Relaxed structures: P-3m1 Ag2BaS2(10-11) on P63/mmc Na3P(0001)

3 cells of Ag2BaS2(10-11) on 5 of Na3P(0001), with [2-1-1-3] along [1-100]; the film is strained by +2.8% and −4.8% in the plane and +1.1% along its normal. The learned potential PET-MAD placed the film on the substrate, for up to three pairs of terminations. DFT then relaxed up to 6 Å on each side of the interface, with the rest of the substrate held and the rest of the film rigid, and the same atoms of each slab alone.

The interface (42 Ag, 21 Ba, 90 Na, 30 P and 42 S atoms), relaxed in r2SCAN+rVV10:
225
Lattice="0 8.4854 0 -12.2477 -4.2427 0 0 0 61.44" pbc="T T F"
Na -9.797 -2.825 6.807
Na -7.347 1.418 6.807
Na -2.448 1.418 6.807
Na -4.898 5.66 6.807
Na 0.001 5.66 6.807
P -7.35 -1.414 8.225
P -9.8 2.829 8.225
P -4.901 2.829 8.225
P -0.002 2.829 8.225
P -2.451 7.072 8.225
Na -9.797 0 8.291
Na -4.899 0 8.291
Na 0.001 0 8.291
Na -7.348 4.243 8.291
Na -2.449 4.243 8.291
Na -9.805 -2.831 9.738
Na -7.356 1.411 9.738
Na -2.457 1.411 9.738
Na -4.906 5.654 9.738
Na -0.007 5.654 9.738
Na -7.36 -1.415 11.128
Na -9.81 2.828 11.128
Na -4.911 2.828 11.128
Na -0.012 2.828 11.128
Na -2.461 7.071 11.128
P -9.798 -2.829 12.602
Na -9.798 0 12.602
Na -4.899 0 12.602
Na 0 0 12.602
P -7.349 1.414 12.602
P -2.45 1.414 12.602
Na -7.349 4.243 12.602
Na -2.45 4.243 12.602
P -4.899 5.657 12.602
P 0 5.657 12.602
Na -7.349 -1.414 14.073
Na -9.798 2.829 14.073
Na -4.899 2.829 14.073
Na 0 2.829 14.073
Na -2.45 7.071 14.073
Na -9.798 -2.829 15.498
Na -7.349 1.414 15.498
Na -2.45 1.414 15.498
Na -4.899 5.657 15.498
Na 0 5.657 15.498
P -7.349 -1.414 16.969
Na -9.798 0 16.969
Na -4.899 0 16.969
Na 0 0 16.969
P -9.798 2.829 16.969
P -4.899 2.829 16.969
P 0 2.829 16.969
Na -7.349 4.243 16.969
Na -2.45 4.243 16.969
P -2.45 7.071 16.969
Na -9.798 -2.829 18.44
Na -7.349 1.414 18.44
Na -2.45 1.414 18.44
Na -4.899 5.657 18.44
Na 0 5.657 18.44
Na -7.349 -1.414 19.865
Na -9.798 2.829 19.865
Na -4.899 2.829 19.865
Na 0 2.829 19.865
Na -2.45 7.071 19.865
P -9.798 -2.829 21.336
Na -9.798 0 21.336
Na -4.899 0 21.336
Na 0 0 21.336
P -7.349 1.414 21.336
P -2.45 1.414 21.336
Na -7.349 4.243 21.336
Na -2.45 4.243 21.336
P -4.899 5.657 21.336
P 0 5.657 21.336
Na -7.349 -1.414 22.807
Na -9.798 2.829 22.807
Na -4.899 2.829 22.807
Na 0 2.829 22.807
Na -2.45 7.071 22.807
Na -9.798 -2.829 24.232
Na -7.349 1.414 24.232
Na -2.45 1.414 24.232
Na -4.899 5.657 24.232
Na 0 5.657 24.232
P -7.349 -1.414 25.703
Na -9.798 0 25.703
Na -4.899 0 25.703
Na 0 0 25.703
P -9.798 2.829 25.703
P -4.899 2.829 25.703
P 0 2.829 25.703
Na -7.349 4.243 25.703
Na -2.45 4.243 25.703
P -2.45 7.071 25.703
Na -12.149 1.385 27.03
Na -7.28 1.518 27.136
Na -2.396 1.47 27.142
Na -9.854 -2.939 27.213
Na -5.07 5.638 27.215
Na -2.413 6.726 28.516
Na -7.816 -1.311 28.569
Na -12.168 -1.242 28.794
Na -9.636 2.657 28.806
Na -4.777 3.015 28.782
Na -4.816 -0.035 29.177
Na -12.224 4.213 29.252
P -12.217 1.498 29.747
P -2.402 1.381 29.926
P -7.232 1.376 29.96
P -4.808 5.671 30.111
P -9.793 -2.777 30.221
Na -7.285 4.242 30.365
Na -2.37 4.191 30.423
Na -9.964 0.113 30.795
Na -6.783 -1.133 31.186
Na -2.825 7.435 31.359
Na -0.146 1.262 31.665
Na -4.617 1.733 31.757
Na -9.992 3.444 32.092
Ag -0.291 6.086 32.075
Ag -7.575 1.781 32.355
S -10.436 0.87 33.595
Ba -5.001 5.087 33.598
S -6.21 -0.558 33.722
Ba -8.997 -1.862 33.846
S -2.201 6.367 33.784
Ba -0.87 3.603 34.137
S -7.767 3.669 34.123
S -11.583 -3.363 34.248
Ag -3.759 -0.111 34.278
S -3.685 2.393 34.26
Ag -6.229 1.766 34.99
Ag -10.22 3.052 35.082
Ag -1.174 -0.344 35.281
Ag -6.357 -1.019 36.24
Ag -10.422 0.42 36.176
Ag -2.416 5.89 36.418
S -8.812 -1.517 37.002
S -4.807 5.497 37.024
S -0.644 4.09 37.095
Ba -3.436 2.675 37.325
Ba -7.505 4.132 37.275
Ba -11.49 -2.9 37.396
S -6.142 1.31 37.626
S -2.001 -0.112 37.671
S -10.209 2.709 37.662
Ag -4.486 -0.655 38.379
Ag -8.569 0.76 38.379
Ag -0.403 6.417 38.379
Ag -9.03 -1.892 39.693
Ag -0.865 3.765 39.693
Ag -4.948 5.18 39.693
S -11.436 -2.476 40.437
S -3.271 3.181 40.437
S -7.353 4.595 40.437
Ba -1.872 0.365 40.725
Ba -5.954 1.78 40.725
Ba -10.037 3.194 40.725
S -4.554 -1.039 41.013
S -8.637 0.375 41.013
S -0.472 6.032 41.013
Ag -6.966 -1.62 41.756
Ag -11.049 -0.206 41.756
Ag -2.884 5.451 41.756
Ag -11.511 -2.857 43.07
Ag -3.345 2.8 43.07
Ag -7.428 4.214 43.07
S -1.669 0.801 43.815
S -5.751 2.216 43.815
S -9.834 3.63 43.815
Ba -4.352 -0.6 44.103
Ba -8.435 0.815 44.103
Ba -0.269 6.472 44.103
S -7.034 -2.004 44.39
S -11.117 -0.59 44.39
S -2.952 5.067 44.39
Ag -9.446 -2.585 45.134
Ag -1.281 3.072 45.134
Ag -5.364 4.486 45.134
Ag -1.743 0.421 46.448
Ag -5.825 1.835 46.448
Ag -9.908 3.249 46.448
S -4.149 -0.164 47.192
S -8.231 1.251 47.192
S -0.066 6.908 47.192
Ba -6.832 -1.565 47.48
Ba -10.915 -0.151 47.48
Ba -2.75 5.506 47.48
S -9.514 -2.969 47.767
S -1.349 2.688 47.767
S -5.432 4.102 47.767
Ag -11.926 -3.55 48.511
Ag -3.761 2.107 48.511
Ag -7.844 3.521 48.511
Ag -4.223 -0.544 49.825
Ag -8.306 0.87 49.825
Ag -0.141 6.527 49.825
S -6.672 -1.076 50.516
S -10.755 0.338 50.516
S -2.589 5.995 50.516
Ba -9.413 -2.519 50.847
Ba -1.248 3.138 50.847
Ba -5.331 4.552 50.847
S -12.117 -3.896 51.221
S -3.952 1.761 51.221
S -8.035 3.176 51.221
Ag -2.298 -0.172 52.051
Ag -6.381 1.242 52.051
Ag -10.463 2.657 52.051
Ag -6.97 -1.502 52.986
Ag -11.053 -0.088 52.986
Ag -2.888 5.569 52.986
S -9.239 -2.057 53.939
S -1.074 3.599 53.939
S -5.157 5.014 53.939
Ba -11.89 -3.412 54.353
Ba -3.725 2.245 54.353
Ba -7.808 3.659 54.353
Ag -4.746 -1.04 54.529
Ag -8.829 0.374 54.529
Ag -0.663 6.031 54.529
S -2.3 -0.529 54.657
S -6.382 0.885 54.657
S -10.465 2.299 54.657

The strained slab of P-3m1 Ag2BaS2(10-11) alone (42 Ag, 21 Ba and 42 S atoms), relaxed in r2SCAN+rVV10:
105
Lattice="0 8.4854 0 -12.2477 -4.2427 0 0 0 34.56" pbc="T T F"
S -6.373 -0.661 6.744
S -10.455 0.757 6.75
S -2.289 6.418 6.754
Ag -3.938 -0.168 6.891
Ag -8.014 1.236 6.881
Ag -12.096 2.659 6.882
Ba -9.032 -2.032 7.056
Ba -0.867 3.63 7.059
Ba -4.947 5.044 7.056
S -11.687 -3.385 7.445
S -3.522 2.273 7.447
S -7.602 3.682 7.445
Ag -1.713 0.336 8.389
Ag -5.801 1.77 8.388
Ag -9.875 3.159 8.39
Ag -6.348 -0.983 9.325
Ag -10.432 0.418 9.33
Ag -2.27 6.077 9.334
S -8.796 -1.51 10.175
S -0.631 4.146 10.177
S -4.715 5.562 10.176
Ba -11.509 -2.897 10.546
Ba -3.344 2.76 10.547
Ba -7.427 4.178 10.547
S -2.004 -0.106 10.864
S -6.087 1.308 10.862
S -10.169 2.721 10.864
Ag -4.46 -0.633 11.563
Ag -8.542 0.782 11.563
Ag -0.377 6.439 11.563
Ag -9.004 -1.87 12.877
Ag -0.839 3.787 12.877
Ag -4.921 5.202 12.877
S -11.41 -2.454 13.621
S -3.245 3.203 13.621
S -7.327 4.617 13.621
Ba -1.845 0.387 13.909
Ba -5.928 1.802 13.909
Ba -10.011 3.216 13.909
S -4.528 -1.017 14.197
S -8.61 0.397 14.197
S -0.445 6.054 14.197
Ag -6.94 -1.598 14.94
Ag -11.022 -0.184 14.94
Ag -2.857 5.473 14.94
Ag -11.484 -2.835 16.255
Ag -3.319 2.822 16.255
Ag -7.402 4.236 16.255
S -1.642 0.824 16.999
S -5.725 2.238 16.999
S -9.807 3.652 16.999
Ba -4.326 -0.578 17.287
Ba -8.408 0.837 17.287
Ba -0.243 6.494 17.287
S -7.008 -1.982 17.574
S -11.09 -0.568 17.574
S -2.925 5.089 17.574
Ag -9.42 -2.563 18.318
Ag -1.255 3.094 18.318
Ag -5.337 4.508 18.318
Ag -1.717 0.443 19.632
Ag -5.799 1.857 19.632
Ag -9.882 3.271 19.632
S -4.122 -0.142 20.376
S -8.205 1.273 20.376
S -0.04 6.93 20.376
Ba -6.806 -1.543 20.664
Ba -10.888 -0.129 20.664
Ba -2.723 5.528 20.664
S -9.488 -2.947 20.952
S -1.323 2.71 20.952
S -5.405 4.124 20.952
Ag -11.9 -3.528 21.695
Ag -3.735 2.129 21.695
Ag -7.817 3.543 21.695
Ag -4.197 -0.522 23.009
Ag -8.279 0.892 23.009
Ag -0.114 6.549 23.009
S -6.646 -1.054 23.7
S -10.728 0.36 23.7
S -2.563 6.017 23.7
Ba -9.387 -2.497 24.031
Ba -1.222 3.16 24.031
Ba -5.304 4.574 24.031
S -12.091 -3.874 24.405
S -3.926 1.783 24.405
S -8.008 3.198 24.405
Ag -2.272 -0.15 25.235
Ag -6.354 1.264 25.235
Ag -10.437 2.679 25.235
Ag -6.944 -1.48 26.17
Ag -11.026 -0.066 26.17
Ag -2.861 5.591 26.17
S -9.213 -2.035 27.123
S -1.048 3.622 27.123
S -5.13 5.036 27.123
Ba -11.864 -3.39 27.537
Ba -3.699 2.267 27.537
Ba -7.781 3.681 27.537
Ag -4.72 -1.018 27.713
Ag -8.802 0.396 27.713
Ag -0.637 6.053 27.713
S -2.273 -0.507 27.841
S -6.356 0.907 27.841
S -10.438 2.322 27.841
